Relaxed structures: Fm-3m Li2O(111) on R-3m LiCoO2(0001)

3 cells of Li2O(111) on 4 of LiCoO2(0001), with [11-2] along [1-210]; the film is strained by +0.3% and +0.3% in the plane and +0.0% along its normal. The learned potential PET-MAD placed the film on the substrate, for up to three pairs of terminations. DFT then relaxed up to 6 Å on each side of the interface, with the rest of the substrate held and the rest of the film rigid, and the same atoms of each slab alone.

The interface (16 Co, 58 Li and 53 O atoms), relaxed in r2SCAN+rVV10:
127
Lattice="-5.6061 0 0 2.8031 -4.855 0 0 0 50.4" pbc="T T F"
Li -1.445 -4.071 7.191
Li -2.846 -1.644 7.191
O -2.791 -4.849 8.133
O -4.192 -2.421 8.133
O -1.419 -2.439 8.072
O -2.821 -0.012 8.072
Co -2.811 -3.242 9.137
Co 0.009 -3.233 9.089
Co -4.212 -0.814 9.137
Co -1.393 -0.806 9.089
O 1.386 -4.055 10.121
O -1.387 -4.038 10.136
O -2.788 -1.611 10.136
O -0.015 -1.627 10.121
Li -2.799 -4.854 11.434
Li -4.2 -2.426 11.434
Li -1.399 -2.43 11.427
Li -2.801 -0.002 11.427
O -2.803 -3.237 12.739
O 0 -3.237 12.739
O -4.205 -0.809 12.739
O -1.401 -0.809 12.739
Co -1.401 -4.046 13.76
Co 1.401 -4.046 13.76
Co -2.803 -1.618 13.76
Co 0 -1.618 13.76
O -1.401 -2.428 14.781
O 1.402 -2.428 14.781
O -2.803 0 14.781
O 0 0 14.781
Li -2.803 -3.237 16.07
Li 0 -3.237 16.07
Li -4.205 -0.809 16.07
Li -1.401 -0.809 16.07
O -1.401 -4.046 17.359
O 1.401 -4.046 17.359
O -2.803 -1.618 17.359
O 0 -1.618 17.359
Co -1.401 -2.428 18.38
Co 1.402 -2.428 18.38
Co -2.803 0 18.38
Co 0 0 18.38
O -2.803 -3.237 19.401
O 0 -3.237 19.401
O -4.205 -0.809 19.401
O -1.401 -0.809 19.401
Li -1.402 -4.046 20.693
Li 1.4 -4.045 20.693
Li -2.804 -1.618 20.697
Li -0.002 -1.619 20.693
O -4.198 -2.424 21.988
O -1.412 -2.422 21.988
O -2.806 -0.01 21.988
O -0.002 0 21.998
Co -2.802 -3.24 23.014
Co -0.002 -3.237 22.987
Co -4.211 -0.811 23.014
Co -1.403 -0.805 23.014
O -1.381 -4.06 24.012
O 1.399 -4.019 24.012
O -0.026 -1.632 24.012
O -2.805 -1.619 24.057
Li 0.164 -4.812 25.209
Li -1.451 -2.594 25.21
Li 1.278 -2.305 25.208
Li -0.004 -0.003 26.016
O -1.991 -3.213 26.88
Li -2.808 -1.622 26.904
O -4.594 -1.534 26.88
O -1.838 -0.119 26.881
Li -0.953 -4.646 27.481
Li 1.686 -3.358 27.48
Li -0.748 -1.716 27.481
Li -1.938 -3.224 28.841
Li -4.63 -1.577 28.843
Li -1.856 -0.068 28.842
O -0.931 -4.845 29.485
O 1.847 -3.242 29.485
O -0.93 -1.637 29.485
Li -0.005 -3.241 30.125
Li -0.005 -0.004 30.148
Li -2.808 -1.623 30.169
Li 1.864 -3.241 31.458
Li -0.939 -1.623 31.458
Li -3.742 -0.004 31.458
O -0.005 -3.241 32.117
O -2.808 -1.623 32.117
O -0.005 -0.004 32.117
Li -1.874 -3.241 32.776
Li 0.929 -1.623 32.776
Li -1.874 -0.004 32.776
Li -0.005 -3.241 34.093
Li -2.808 -1.623 34.093
Li -0.005 -0.004 34.093
O -1.874 -3.241 34.752
O 0.929 -1.623 34.752
O -1.874 -0.004 34.752
Li 1.864 -3.241 35.411
Li -0.939 -1.623 35.411
Li -3.742 -0.004 35.411
Li -1.874 -3.241 36.728
Li 0.929 -1.623 36.728
Li -1.874 -0.004 36.728
O 1.864 -3.241 37.387
O -0.939 -1.623 37.387
O -3.742 -0.004 37.387
Li -0.005 -3.241 38.046
Li -2.808 -1.623 38.046
Li -0.005 -0.004 38.046
Li 1.864 -3.243 39.349
Li -0.939 -1.625 39.349
Li -3.742 -0.007 39.349
O 0 -3.242 39.995
O -2.803 -1.624 39.995
O 0 -0.005 39.995
Li -1.874 -3.245 40.651
Li 0.929 -1.626 40.651
Li -1.874 -0.008 40.651
Li -0.002 -3.242 41.961
Li -2.805 -1.624 41.961
Li -0.002 -0.006 41.961
O -1.872 -3.244 42.618
O 0.931 -1.625 42.618
O -1.872 -0.007 42.618
Li 1.865 -3.245 43.243
Li -0.938 -1.627 43.243
Li -3.742 -0.009 43.243

The strained slab of Fm-3m Li2O(111) alone (42 Li and 21 O atoms), relaxed in r2SCAN+rVV10:
63
Lattice="-5.6061 0 0 2.8031 -4.855 0 0 0 30.24" pbc="T T F"
Li -0.006 -3.242 6.609
Li -2.809 -1.624 6.609
Li -0.006 -0.005 6.609
O -1.874 -3.242 7.231
O 0.929 -1.624 7.231
O -1.874 -0.006 7.231
Li 1.863 -3.242 7.894
Li -0.94 -1.624 7.894
Li -3.743 -0.005 7.894
Li -1.874 -3.242 9.208
Li 0.929 -1.624 9.208
Li -1.874 -0.005 9.208
O 1.864 -3.242 9.862
O -0.939 -1.624 9.862
O -3.743 -0.006 9.862
Li -0.005 -3.242 10.518
Li -2.808 -1.624 10.518
Li -0.005 -0.006 10.518
Li 1.863 -3.242 11.826
Li -0.94 -1.624 11.826
Li -3.743 -0.006 11.826
O -0.005 -3.242 12.485
O -2.808 -1.624 12.485
O -0.005 -0.006 12.485
Li -1.874 -3.242 13.144
Li 0.929 -1.624 13.144
Li -1.874 -0.006 13.144
Li -0.005 -3.242 14.461
Li -2.808 -1.624 14.461
Li -0.005 -0.006 14.461
O -1.874 -3.242 15.12
O 0.929 -1.624 15.12
O -1.874 -0.006 15.12
Li 1.863 -3.242 15.779
Li -0.94 -1.624 15.779
Li -3.743 -0.006 15.779
Li -1.874 -3.242 17.096
Li 0.929 -1.624 17.096
Li -1.874 -0.006 17.096
O 1.863 -3.242 17.755
O -0.94 -1.624 17.755
O -3.743 -0.006 17.755
Li -0.005 -3.242 18.414
Li -2.808 -1.624 18.414
Li -0.005 -0.006 18.414
Li 1.864 -3.245 19.717
Li -0.939 -1.626 19.717
Li -3.742 -0.008 19.717
O 0 -3.243 20.363
O -2.804 -1.625 20.363
O 0 -0.007 20.363
Li -1.874 -3.246 21.019
Li 0.929 -1.628 21.019
Li -1.874 -0.009 21.019
Li -0.002 -3.244 22.328
Li -2.805 -1.625 22.328
Li -0.002 -0.007 22.328
O -1.872 -3.245 22.986
O 0.931 -1.627 22.986
O -1.872 -0.008 22.986
Li 1.864 -3.247 23.611
Li -0.939 -1.628 23.611
Li -3.742 -0.01 23.611
